Relaxed structures from a DFT study of Hf on Al's site in GaAlAs2 (P-4m2)

They can include metastable forms and reference structures, such as a clean host or a free molecule. Learned potentials proposed many of the starting structures, and made any amorphous part.

A periodic cell (Al11As24Ga12Hf, charge +1), relaxed in DD-RSH-CAM:
48
Lattice="-4.0142 -8.0284 -5.6691 4.0142 -8.0284 5.6691 -8.0284 4.0142 5.6691" pbc="T T T"
Al -6.063 -6.03 -2.828
Hf -2.006 -6.013 -2.812
As -2.021 -12.049 -1.44
As -6.027 -8.031 -1.431
As -6.018 -4.018 -1.447
As -2.009 -8.13 -1.346
As -2.006 -3.897 -1.342
Ga -4.068 -8.043 0.047
Ga -8.026 -4.062 -0.04
Ga -4.063 -3.999 0.046
As -0.093 -14.05 1.357
As -4.027 -10.053 1.442
As -0.003 -10.046 1.44
As -8.017 -6.028 1.422
As -4.008 -6.021 1.435
As 0.008 -6.013 1.431
As -7.939 -2.008 1.352
As -4.008 -1.991 1.444
As 0.005 -1.985 1.446
Al -6.034 -10.043 2.834
Al -2.016 -10.029 2.835
Al -10.022 -6.049 2.814
Al -6.017 -6.022 2.835
Al -1.997 -6.011 2.833
Al -2.001 -2.012 2.846
Al -5.992 -2.004 2.862
As -6.029 -12.05 4.229
As -6.024 -8.032 4.227
As -1.993 -8.02 4.222
As 1.989 -8.018 4.229
As -6.017 -4.021 4.239
As -2.005 -4.014 4.238
As -6.019 0.009 4.24
Ga -8.038 -7.985 5.628
Ga -4.004 -7.985 5.624
Ga -0.006 -8.026 5.673
Ga -7.981 -4.02 5.711
Ga -4.008 -4.011 5.666
Ga -0.006 -4.014 5.669
Ga -7.977 0.02 5.711
Ga -4.014 -0.008 5.671
As -4.012 -6.019 7.086
As -0.018 -6.021 7.088
As -4.016 -2.011 7.091
Al -6.016 -5.986 8.479
Al -2.013 -6.023 8.496
Al -6.013 -2.004 8.498
Ga -4.026 -4.054 11.296

A periodic cell (Al11As24Ga12Hf, charge -1, net moment 2 μB), relaxed in DD-RSH-CAM:
48
Lattice="-4.0142 -8.0284 -5.6691 4.0142 -8.0284 5.6691 -8.0284 4.0142 5.6691" pbc="T T T"
Hf -2.062 -6.001 -2.885
Al -1.994 -10.009 -2.806
Al -6.053 -6.039 -2.843
As -2.031 -12.037 -1.46
As -5.985 -4.03 -1.458
As -6.004 -8.025 -1.406
As -1.996 -8.078 -1.338
As -1.98 -3.938 -1.328
Ga -8.03 -8.015 -0.001
Ga -7.983 -4.038 -0.028
Ga -4.008 -3.983 0.045
Ga -4.004 -8.052 0.063
Ga 0.014 -8.059 0.051
Ga 0.027 -3.964 0.058
As -0.156 -14.067 1.3
As -7.938 -2.009 1.344
As 0.015 -10.074 1.446
As -8.028 -6.021 1.434
As -4.018 -6.007 1.438
As 0.006 -6.011 1.416
As -4.036 -10.072 1.462
As -4.009 -1.976 1.463
As 0.018 -1.96 1.463
Al -6.045 -10.052 2.844
Al -1.998 -10.047 2.829
Al -6.02 -6.02 2.839
Al -1.993 -6.003 2.817
Al 1.999 -6.014 2.826
Al -6.015 -1.996 2.845
Al 2.015 -10.055 2.852
Al -1.992 -1.993 2.854
As -6.017 -12.054 4.239
As -6.024 -8.032 4.227
As -1.978 -8.015 4.193
As 1.984 -8.028 4.197
As -6.031 -4.014 4.241
As -2.011 -4.011 4.241
As -6.033 0.01 4.244
Ga -8.053 -8.007 5.626
Ga -3.977 -8.018 5.628
Ga 0.003 -8.03 5.664
Ga -4.023 -4.023 5.671
Ga -0.001 -4.021 5.674
As -4.025 -6.033 7.086
As -0.03 -6.03 7.092
As -4.022 -2.005 7.081
Al -2.028 -6.019 8.5
Ga -4.04 -4.054 11.287

A periodic cell (Al11As24Ga12Hf, net moment 1 μB), relaxed in DD-RSH-CAM:
48
Lattice="-4.0142 -8.0284 -5.6691 4.0142 -8.0284 5.6691 -8.0284 4.0142 5.6691" pbc="T T T"
Al -6.047 -6.038 -2.844
Hf -2.044 -6.004 -2.8
As -2.029 -12.036 -1.455
As -5.997 -4.03 -1.464
As -6.009 -8.023 -1.415
As -1.997 -8.13 -1.324
As -1.994 -3.884 -1.316
Ga -7.997 -4.04 -0.045
Ga -4.043 -3.985 0.048
Ga -4.033 -8.05 0.061
As -0.112 -14.057 1.323
As -7.962 -2.014 1.344
As 0.005 -10.064 1.439
As -8.025 -6.018 1.42
As -4.022 -6.01 1.443
As 0.02 -6.013 1.43
As -4.031 -10.062 1.461
As -4.021 -1.987 1.465
As 0.004 -1.968 1.457
Al -6.04 -10.048 2.844
Al -2.002 -10.039 2.832
Al -10.023 -6.02 2.828
Al -6.027 -6.019 2.836
Al -1.993 -6.007 2.818
Al -6.028 -1.998 2.85
Al -2.002 -1.996 2.854
As -6.023 -12.06 4.228
As -6.021 -8.028 4.224
As -1.975 -8.014 4.201
As 1.985 -8.03 4.213
As -6.024 -4.014 4.236
As -2.01 -4.013 4.234
As -6.031 0.007 4.243
Ga -8.046 -8.002 5.616
Ga -3.981 -8.018 5.618
Ga 0 -8.034 5.672
Ga -7.991 -4.038 5.715
Ga -4.016 -4.021 5.665
Ga -0.004 -4.011 5.669
Ga -7.987 0.039 5.724
Ga -4.015 0.005 5.665
As -4.013 -6.037 7.078
As -0.019 -6.023 7.084
As -4.012 -2.009 7.08
Al -6.012 -6.01 8.486
Al -2.017 -6.028 8.493
Al -6.009 -2.003 8.497
Ga -4.032 -4.047 11.285

A periodic cell (Al11As24Ga12Hf, charge -3, net moment 2 μB), relaxed in DD-RSH-CAM:
48
Lattice="-4.0142 -8.0284 -5.6691 4.0142 -8.0284 5.6691 -8.0284 4.0142 5.6691" pbc="T T T"
Hf -2.357 -5.961 -2.965
Al -2.006 -9.95 -2.81
Al -5.957 -6.041 -2.785
As -2.025 -12 -1.483
As -5.996 -8.041 -1.377
As -1.981 -7.983 -1.39
As -5.957 -4.022 -1.429
As -1.959 -3.986 -1.345
Ga -3.97 -12.067 0.045
Ga 0.008 -8.065 0.041
Ga -8.026 -8.006 0.022
Ga -7.947 -3.962 0.04
Ga -3.954 -8.047 0.055
Ga -3.949 -3.987 0.054
Ga 0.028 -3.957 0.073
As -0.337 -14.104 1.096
As -0.007 -10.097 1.432
As -8.039 -6.004 1.448
As -4.012 -6.013 1.444
As 0.019 -6.016 1.409
As -4.024 -10.068 1.472
As -8.075 -1.987 1.497
As -4.025 -1.972 1.482
As 0.001 -1.938 1.46
Al -6.025 -10.054 2.849
Al -1.99 -10.061 2.843
Al 1.998 -10.131 2.82
Al -6.01 -6.017 2.831
Al -1.977 -6.007 2.818
Al 2.002 -6.012 2.837
Al -6.044 -1.977 2.846
Al -2.002 -1.986 2.862
As 1.953 -8.083 4.139
As -5.973 -12.064 4.235
As -5.978 -8.024 4.213
As -1.966 -8.021 4.199
As -6.019 -4.008 4.233
As -1.977 -4.011 4.25
As -6.031 0.022 4.255
Ga -8.011 -7.99 5.589
Ga -3.953 -8.073 5.682
Ga 0.024 -8.023 5.686
Ga -4.002 -4.03 5.676
As -4.026 -6.044 7.091
As 0.014 -6.045 7.14
As -4.017 -2.006 7.093
Al -2.012 -6.022 8.491
Ga -4.032 -4.118 11.198

A periodic cell (Al11As24Ga12Hf, charge -2, net moment 1 μB), relaxed in DD-RSH-CAM:
48
Lattice="-4.0142 -8.0284 -5.6691 4.0142 -8.0284 5.6691 -8.0284 4.0142 5.6691" pbc="T T T"
Hf -2.134 -6.01 -2.876
Al -2 -9.994 -2.803
Al -6.056 -6.05 -2.838
As -2.032 -12.035 -1.467
As -5.974 -4.037 -1.465
As -5.99 -8.028 -1.392
As -1.986 -8.073 -1.332
As -1.964 -3.952 -1.337
Ga -4.008 -12.054 0.014
Ga -8.019 -8.012 0.013
Ga -7.963 -4.028 -0.008
Ga 0.023 -8.067 0.067
Ga -3.981 -8.05 0.093
Ga -3.99 -3.988 0.053
Ga 0.039 -3.961 0.067
As -0.196 -14.077 1.279
As -8.043 -6.02 1.445
As 0.006 -6.011 1.418
As -7.998 -2.019 1.388
As -4.039 -10.083 1.474
As 0.012 -10.087 1.451
As -4.03 -6.001 1.457
As -4.029 -1.977 1.47
As 0.006 -1.956 1.473
Al -6.045 -10.057 2.844
Al -1.992 -10.057 2.825
Al -6.03 -6.027 2.841
Al -1.991 -6.009 2.815
Al 2.001 -6.024 2.826
Al -6.038 -2.001 2.844
Al -2.002 -1.987 2.856
As -6.003 -12.061 4.235
As -6.011 -8.036 4.224
As -1.968 -8.024 4.182
As 1.988 -8.047 4.19
As -6.034 -4.019 4.239
As -2.009 -4.013 4.238
As -6.025 0.005 4.245
Ga -8.039 -8.01 5.622
Ga -3.956 -8.041 5.649
Ga 0.014 -8.033 5.669
Ga -4.023 -4.032 5.674
As -4.03 -6.038 7.087
As -0.036 -6.035 7.098
As -4.024 -2.012 7.08
Al -6.009 -6.06 8.512
Al -2.031 -6.024 8.498
Ga -4.023 -4.065 11.282

A periodic cell (Al11As24Ga12Hf, charge +1), relaxed in HSE06:
48
Lattice="-4.0142 -8.0284 -5.6691 4.0142 -8.0284 5.6691 -8.0284 4.0142 5.6691" pbc="T T T"
Al -6.064 -6.029 -2.826
Hf -2.006 -6.014 -2.815
As -2.021 -12.051 -1.432
As -6.03 -8.031 -1.425
As -6.02 -4.017 -1.44
As -2.01 -8.128 -1.345
As -2.009 -3.901 -1.342
Ga -4.07 -8.04 0.046
Ga -8.026 -4.063 -0.037
Ga -4.065 -3.998 0.047
As -0.091 -14.049 1.355
As -4.024 -10.05 1.433
As -0.002 -10.044 1.435
As -8.017 -6.03 1.416
As -4.01 -6.02 1.432
As 0.007 -6.014 1.426
As -7.941 -2.008 1.351
As -4.006 -1.987 1.434
As 0.002 -1.991 1.44
Al -6.03 -10.042 2.833
Al -2.016 -10.031 2.835
Al -10.023 -6.053 2.813
Al -6.019 -6.021 2.836
Al -1.998 -6.011 2.834
Al -2.004 -2.011 2.847
Al -5.989 -2.005 2.861
As -6.028 -12.05 4.233
As -6.024 -8.032 4.232
As -1.996 -8.022 4.226
As 1.993 -8.015 4.239
As -6.017 -4.02 4.245
As -2.006 -4.015 4.242
As -6.017 0.007 4.245
Ga -8.037 -7.983 5.63
Ga -4.004 -7.984 5.624
Ga -0.008 -8.023 5.67
Ga -7.982 -4.02 5.709
Ga -4.006 -4.011 5.666
Ga -0.008 -4.013 5.668
Ga -7.98 0.017 5.708
Ga -4.014 -0.011 5.674
As -4.011 -6.017 7.081
As -0.015 -6.02 7.081
As -4.014 -2.014 7.089
Al -6.014 -5.982 8.48
Al -2.011 -6.025 8.496
Al -6.013 -2.004 8.498
Ga -4.023 -4.056 11.3

A periodic cell (Al11As24Ga12Hf, charge -1, atomic moments summing to 1 μB), relaxed in HSE06:
48
Lattice="-4.0142 -8.0284 -5.6691 4.0142 -8.0284 5.6691 -8.0284 4.0142 5.6691" pbc="T T T"
Hf -2.058 -6.002 -2.882
Al -1.995 -10.004 -2.806
Al -6.043 -6.038 -2.846
As -2.029 -12.034 -1.454
As -5.987 -4.031 -1.451
As -6.006 -8.025 -1.403
As -1.998 -8.065 -1.345
As -1.984 -3.953 -1.336
Ga 0.008 -8.057 0.044
Ga -8.029 -8.019 0.002
Ga -7.985 -4.033 -0.025
Ga -4.006 -3.985 0.042
Ga -4.001 -8.049 0.058
Ga 0.019 -3.966 0.05
As -0.133 -14.066 1.308
As 0.016 -10.072 1.44
As -8.028 -6.02 1.427
As -4.018 -6.008 1.436
As 0.007 -6.009 1.408
As -7.954 -2.01 1.351
As -4.035 -10.068 1.454
As -4.012 -1.975 1.454
As 0.018 -1.965 1.456
Al -6.042 -10.051 2.845
Al -1.998 -10.048 2.828
Al -6.021 -6.02 2.84
Al -1.991 -6.003 2.816
Al 1.997 -6.015 2.83
Al -6.019 -1.995 2.843
Al 2.014 -10.059 2.853
Al -1.995 -1.993 2.85
As -6.02 -12.055 4.244
As -6.024 -8.031 4.233
As -1.983 -8.015 4.197
As 1.989 -8.031 4.205
As -6.032 -4.013 4.246
As -2.01 -4.011 4.246
As -6.031 0.01 4.251
Ga -8.051 -8.01 5.633
Ga -3.978 -8.025 5.633
Ga 0.002 -8.026 5.662
Ga -4.023 -4.022 5.671
Ga -0.001 -4.021 5.674
As -4.026 -6.033 7.08
As -0.026 -6.03 7.09
As -4.022 -2.008 7.082
Al -2.028 -6.02 8.499
Ga -4.037 -4.05 11.296

A periodic cell (Al11As24Ga12Hf, atomic moments summing to 0.6 μB), relaxed in HSE06:
48
Lattice="-4.0142 -8.0284 -5.6691 4.0142 -8.0284 5.6691 -8.0284 4.0142 5.6691" pbc="T T T"
Al -6.039 -6.038 -2.845
Hf -2.038 -6.005 -2.803
As -2.028 -12.032 -1.45
As -5.999 -4.03 -1.458
As -6.012 -8.024 -1.411
As -1.999 -8.112 -1.33
As -2 -3.902 -1.324
Ga -8 -4.036 -0.042
Ga -4.042 -3.987 0.046
Ga 0.032 -3.978 0.047
Ga -4.032 -8.046 0.057
As -0.091 -14.056 1.33
As -7.973 -2.015 1.349
As 0.007 -10.062 1.433
As -8.025 -6.016 1.413
As -4.022 -6.01 1.441
As 0.021 -6.012 1.424
As -4.03 -10.058 1.452
As -4.022 -1.985 1.456
As 0.006 -1.975 1.451
Al -6.037 -10.048 2.844
Al -2.002 -10.04 2.831
Al -10.022 -6.014 2.829
Al -6.028 -6.019 2.837
Al -1.991 -6.007 2.818
Al -6.029 -1.997 2.849
Al -2.004 -1.996 2.85
As -6.026 -12.06 4.234
As -6.021 -8.028 4.231
As -1.98 -8.015 4.206
As 1.989 -8.033 4.219
As -6.026 -4.013 4.242
As -2.01 -4.013 4.239
As -6.029 0.006 4.251
Ga -8.046 -8.006 5.622
Ga -3.982 -8.024 5.622
Ga -0.001 -8.03 5.669
Ga -7.998 -4.036 5.71
Ga -4.016 -4.021 5.665
Ga -0.005 -4.011 5.668
Ga -4.014 0.001 5.669
As -4.013 -6.036 7.072
As -0.015 -6.023 7.083
As -4.012 -2.012 7.081
Al -6.012 -6.016 8.487
Al -2.017 -6.029 8.494
Al -6.011 -2.004 8.501
Ga -4.031 -4.044 11.294

A periodic cell (Al11As24Ga12Hf, charge -3, atomic moments summing to 0.9 μB), relaxed in HSE06:
48
Lattice="-4.0142 -8.0284 -5.6691 4.0142 -8.0284 5.6691 -8.0284 4.0142 5.6691" pbc="T T T"
Hf -2.349 -5.958 -2.964
Al -2.006 -9.945 -2.808
Al -5.945 -6.04 -2.788
As -2.021 -11.997 -1.474
As -5.999 -8.04 -1.375
As -1.99 -7.964 -1.401
As -5.956 -4.023 -1.425
As -1.969 -4.001 -1.353
Ga -3.969 -12.069 0.046
Ga -0.004 -8.061 0.032
Ga -8.026 -8.008 0.025
Ga -7.949 -3.96 0.043
Ga -3.955 -8.047 0.052
Ga -3.948 -3.99 0.053
Ga 0.016 -3.958 0.064
As -0.306 -14.107 1.109
As -0.003 -10.093 1.425
As -8.039 -6.005 1.444
As -4.01 -6.015 1.441
As 0.02 -6.012 1.4
As -4.023 -10.07 1.467
As -8.089 -1.986 1.502
As -4.029 -1.968 1.475
As 0.004 -1.943 1.455
Al -6.024 -10.054 2.848
Al -1.986 -10.064 2.841
Al 1.997 -10.137 2.821
Al -6.008 -6.016 2.83
Al -1.973 -6.005 2.815
Al 1.998 -6.011 2.839
Al -6.049 -1.974 2.844
Al -2.002 -1.984 2.858
As 1.958 -8.085 4.146
As -5.98 -12.065 4.238
As -5.982 -8.023 4.217
As -1.97 -8.021 4.201
As -6.02 -4.005 4.237
As -1.974 -4.009 4.253
As -6.03 0.021 4.263
Ga -8.008 -7.994 5.602
Ga -3.957 -8.079 5.685
Ga 0.021 -8.021 5.682
Ga -4.002 -4.031 5.676
As -4.026 -6.045 7.086
As 0.019 -6.047 7.138
As -4.018 -2.009 7.093
Al -2.011 -6.024 8.491
Ga -4.031 -4.116 11.208

A periodic cell (Al11As24Ga12Hf, charge -2, atomic moments summing to 0.6 μB), relaxed in HSE06:
48
Lattice="-4.0142 -8.0284 -5.6691 4.0142 -8.0284 5.6691 -8.0284 4.0142 5.6691" pbc="T T T"
Hf -2.127 -6.008 -2.872
Al -2.001 -9.988 -2.803
Al -6.044 -6.048 -2.841
As -2.031 -12.031 -1.46
As -5.976 -4.037 -1.461
As -5.992 -8.028 -1.39
As -1.989 -8.057 -1.343
As -1.973 -3.966 -1.347
Ga -4.008 -12.054 0.015
Ga -8.018 -8.016 0.015
Ga -7.965 -4.022 -0.005
Ga 0.015 -8.064 0.057
Ga -3.978 -8.049 0.088
Ga -3.99 -3.992 0.05
Ga 0.027 -3.964 0.057
As -0.17 -14.076 1.29
As 0.014 -10.083 1.444
As -8.043 -6.019 1.439
As 0.009 -6.011 1.41
As -8.014 -2.021 1.399
As -4.037 -10.08 1.467
As -4.029 -6.004 1.456
As -4.033 -1.977 1.462
As 0.007 -1.962 1.466
Al -6.042 -10.057 2.845
Al -1.989 -10.057 2.824
Al -6.031 -6.026 2.841
Al -1.987 -6.009 2.814
Al 1.999 -6.024 2.83
Al -6.043 -1.999 2.843
Al -2.003 -1.987 2.852
As -6.007 -12.062 4.239
As 1.994 -8.051 4.198
As -6.013 -8.035 4.229
As -1.972 -8.024 4.186
As -6.033 -4.017 4.244
As -2.008 -4.012 4.242
As -6.025 0.005 4.252
Ga -8.038 -8.014 5.63
Ga -3.958 -8.051 5.653
Ga 0.013 -8.031 5.666
Ga -4.022 -4.032 5.675
As -4.029 -6.039 7.081
As -0.031 -6.036 7.096
As -4.023 -2.015 7.081
Al -6.01 -6.064 8.512
Al -2.031 -6.024 8.498
Ga -4.02 -4.06 11.292

A periodic cell (Al11As24Ga12Hf, charge +1), relaxed in DD-RSH-CAM:
48
Lattice="-4.0142 -8.0284 -5.6691 4.0142 -8.0284 5.6691 -8.0284 4.0142 5.6691" pbc="T T T"
Al -6.085 -6.027 -2.81
Hf -2.01 -6.013 -2.818
As -2.014 -12.059 -1.432
As -2.01 -8.132 -1.397
As -6.025 -8.034 -1.432
As -6.024 -4.009 -1.441
As -2.007 -3.899 -1.388
Ga -4.019 -12.037 0.001
Ga -4.036 -8.023 0.016
Ga -8.026 -4.04 -0.018
Ga -4.038 -4.001 0.015
As -0.097 -14.052 1.394
As -4.022 -10.034 1.429
As -0.012 -10.036 1.436
As -8.008 -6.027 1.423
As -4.001 -6.014 1.425
As -0.004 -6.021 1.424
As -7.94 -2.011 1.393
As -3.997 -1.999 1.433
As 0.002 -2.003 1.435
Al -6.027 -10.036 2.832
Al -2.023 -10.023 2.838
Al -10.021 -6.08 2.798
Al -6.009 -6.029 2.836
Al -2.002 -6.016 2.84
Al -1.998 -2.014 2.845
Al -5.967 -2.008 2.869
As -6.024 -12.039 4.238
As -6.024 -8.036 4.24
As -2.004 -8.022 4.236
As 2.001 -8.007 4.239
As -6.022 -4.026 4.237
As -2.008 -4.015 4.239
As -6.018 0.006 4.241
Ga -8.034 -8.003 5.657
Ga -4.014 -8.007 5.656
Ga -0.003 -8.026 5.672
Ga -8.013 -4.019 5.682
Ga -4.016 -4.014 5.667
Ga -8.007 0.003 5.683
Ga -4.012 -0.006 5.673
Ga -8.028 3.989 5.654
As -4.009 -6.018 7.094
As -0.023 -6.019 7.09
As -4.015 -2.012 7.094
Al -6.02 -5.957 8.468
Al -2.013 -6.018 8.509
Al -6.017 -2.005 8.492

A periodic cell (Al11As24Ga12Hf, charge -1, atomic moments summing to 1.1 μB), relaxed in DD-RSH-CAM:
48
Lattice="-4.0142 -8.0284 -5.6691 4.0142 -8.0284 5.6691 -8.0284 4.0142 5.6691" pbc="T T T"
Hf -2.045 -6.004 -2.863
Al -1.993 -10.037 -2.812
Al -6.066 -6.03 -2.844
As -6.015 -4.026 -1.454
As -2.017 -12.045 -1.444
As -1.999 -8.088 -1.372
As -6.019 -8.027 -1.425
As -1.992 -3.932 -1.361
Ga -0.01 -12.027 -0.008
Ga -8.031 -8.025 0.005
Ga -4.008 -8.036 0.02
Ga 0.005 -8.042 0.015
Ga -8.013 -4.025 -0.006
Ga -4.016 -3.997 0.012
Ga 0.007 -3.989 0.023
As -0.134 -14.059 1.347
As -4.03 -10.05 1.446
As 0.01 -10.048 1.444
As -8.024 -6.026 1.435
As -4.013 -6.011 1.431
As 0.01 -6.013 1.416
As -7.943 -2.013 1.38
As -3.998 -1.991 1.446
As 0.025 -1.987 1.448
Al -6.028 -10.047 2.845
Al -2.003 -10.039 2.831
Al -6.012 -6.025 2.835
Al -1.991 -6.016 2.817
Al 2.001 -6.017 2.836
Al -5.992 -2 2.838
Al -1.984 -2 2.839
Al 2.008 -10.025 2.852
As -6.023 -12.051 4.238
As -6.025 -8.031 4.234
As -1.996 -8.016 4.211
As 2.002 -8.019 4.221
As -6.021 -4.016 4.233
As -2.008 -4.014 4.233
As -6.026 0.004 4.241
Ga -4 -8.031 5.66
Ga 0.003 -8.028 5.667
Ga -4.018 -4.017 5.67
Ga -0.002 -4.014 5.671
Ga -8.033 3.995 5.654
As -4.03 -6.024 7.092
As -0.039 -6.025 7.094
As -4.016 -2.009 7.097
Al -2.032 -6.022 8.505

A periodic cell (Al11As24Ga12Hf, atomic moments summing to 0.6 μB), relaxed in DD-RSH-CAM:
48
Lattice="-4.0142 -8.0284 -5.6691 4.0142 -8.0284 5.6691 -8.0284 4.0142 5.6691" pbc="T T T"
Al -6.06 -6.028 -2.833
Hf -2.033 -6.008 -2.815
As -6.016 -4.021 -1.453
As -2.016 -12.046 -1.441
As -1.999 -8.122 -1.369
As -6.021 -8.026 -1.429
As -1.999 -3.902 -1.361
Ga -4.016 -12.037 0.002
Ga -0.01 -12.026 -0.015
Ga -4.022 -8.032 0.019
Ga -8.016 -4.029 -0.017
Ga -4.029 -3.995 0.015
Ga 0.015 -3.995 0.024
As -0.101 -14.056 1.362
As -4.026 -10.041 1.443
As 0.002 -10.046 1.443
As -8.019 -6.024 1.426
As -4.009 -6.012 1.43
As 0.008 -6.018 1.423
As -7.959 -2.015 1.378
As -4.011 -1.993 1.445
As 0.008 -1.99 1.45
Al -6.026 -10.042 2.841
Al -2.01 -10.033 2.835
Al -10.022 -6.046 2.824
Al -6.013 -6.025 2.833
Al -1.995 -6.016 2.826
Al -6.001 -2.002 2.849
Al -2.001 -2.004 2.844
As -6.022 -12.052 4.231
As -6.026 -8.029 4.232
As -1.998 -8.019 4.22
As 2.004 -8.018 4.227
As -6.022 -4.019 4.232
As -2.006 -4.014 4.234
As -6.027 0.004 4.239
Ga -4.006 -8.026 5.654
Ga 0.001 -8.029 5.668
Ga -8.014 -4.029 5.685
Ga -4.016 -4.015 5.665
Ga -4.016 -0.002 5.671
As -4.016 -6.025 7.088
As -0.021 -6.023 7.09
As -4.011 -2.011 7.094
Al -6.016 -5.988 8.488
Al -2.017 -6.024 8.5
Al -6.016 -2.003 8.497
Ga -4.015 -4.034 11.318

A periodic cell (Al11As24Ga12Hf, charge -3, atomic moments summing to 0.9 μB), relaxed in DD-RSH-CAM:
48
Lattice="-4.0142 -8.0284 -5.6691 4.0142 -8.0284 5.6691 -8.0284 4.0142 5.6691" pbc="T T T"
Hf -2.282 -5.967 -2.97
Al -1.978 -9.963 -2.793
Al -5.97 -6.02 -2.798
As -2 -11.998 -1.452
As -6.015 -8.029 -1.405
As -1.986 -7.971 -1.4
As -5.999 -4.013 -1.432
As -1.985 -3.997 -1.353
Ga -3.987 -12.047 0.02
Ga -8.029 -8.019 0.021
Ga -3.989 -8.031 0.021
Ga 0.01 -8.038 0.014
Ga -8.008 -3.985 0.031
Ga -3.99 -4.004 0.025
Ga 0.012 -3.986 0.034
As -0.283 -14.151 1.159
As 0.007 -10.071 1.44
As -4.004 -6.017 1.444
As 0.04 -6.008 1.415
As -4.016 -10.049 1.461
As -8.019 -6.022 1.453
As -8.041 -1.982 1.473
As -4.01 -1.976 1.461
As 0.025 -1.988 1.47
Al 2.005 -10.136 2.832
Al -1.982 -10.048 2.84
Al -5.992 -6.023 2.841
Al -1.96 -6.009 2.814
Al -6.018 -1.972 2.834
Al -1.99 -1.986 2.846
Al -6.002 -10.041 2.863
Al 2.019 -5.994 2.853
As 1.947 -8.077 4.138
As -6.029 -12.063 4.238
As -6.012 -8.019 4.236
As -1.986 -8.015 4.206
As -6.004 -4.001 4.225
As -1.982 -4.005 4.235
As -6.02 0.021 4.249
Ga -8.019 -8.018 5.674
Ga -3.99 -8.049 5.678
Ga 0.008 -8.021 5.677
Ga -4 -4.018 5.68
As -4.021 -6.03 7.101
As 0.01 -6.033 7.123
As -4 -2.005 7.114
Al -2 -6.019 8.492
Ga -4.087 -4.164 11.229

A periodic cell (Al11As24Ga12Hf, charge -2, atomic moments summing to 0.6 μB), relaxed in DD-RSH-CAM:
48
Lattice="-4.0142 -8.0284 -5.6691 4.0142 -8.0284 5.6691 -8.0284 4.0142 5.6691" pbc="T T T"
Hf -2.092 -6.003 -2.854
Al -1.988 -10.028 -2.805
Al -6.07 -6.04 -2.835
As -6.009 -4.032 -1.459
As -2.018 -12.045 -1.445
As -1.99 -8.079 -1.374
As -6.012 -8.033 -1.416
As -1.981 -3.94 -1.366
Ga -0.008 -12.033 0.002
Ga -8.028 -8.025 0.011
Ga -3.995 -8.043 0.038
Ga 0.013 -8.05 0.022
Ga -8.008 -4.021 0.004
Ga -4.007 -3.999 0.016
Ga 0.014 -3.986 0.03
As -0.162 -14.068 1.35
As -8.03 -6.029 1.444
As -4.02 -6.007 1.441
As 0.017 -6.016 1.417
As -7.991 -2.019 1.413
As -4.03 -10.066 1.457
As 0.011 -10.056 1.456
As -4.013 -1.992 1.454
As 0.021 -1.985 1.462
Al -6.021 -10.054 2.847
Al -1.993 -10.051 2.829
Al 2.017 -10.039 2.85
Al -6.011 -6.033 2.835
Al -1.984 -6.027 2.809
Al 2.009 -6.026 2.838
Al -6.011 -2.011 2.834
Al -1.988 -2.001 2.839
As -6.024 -12.058 4.236
As -6.029 -8.035 4.233
As -1.99 -8.026 4.2
As 2.002 -8.033 4.219
As -6.016 -4.023 4.232
As -2.008 -4.022 4.225
As -6.025 -0.005 4.238
Ga -3.994 -8.043 5.668
Ga 0.006 -8.029 5.672
Ga -4.013 -4.019 5.676
Ga -0.003 -4.019 5.672
Ga -8.028 3.991 5.66
As -4.032 -6.026 7.095
As -0.045 -6.029 7.102
As -4.012 -2.012 7.102
Al -2.033 -6.025 8.506
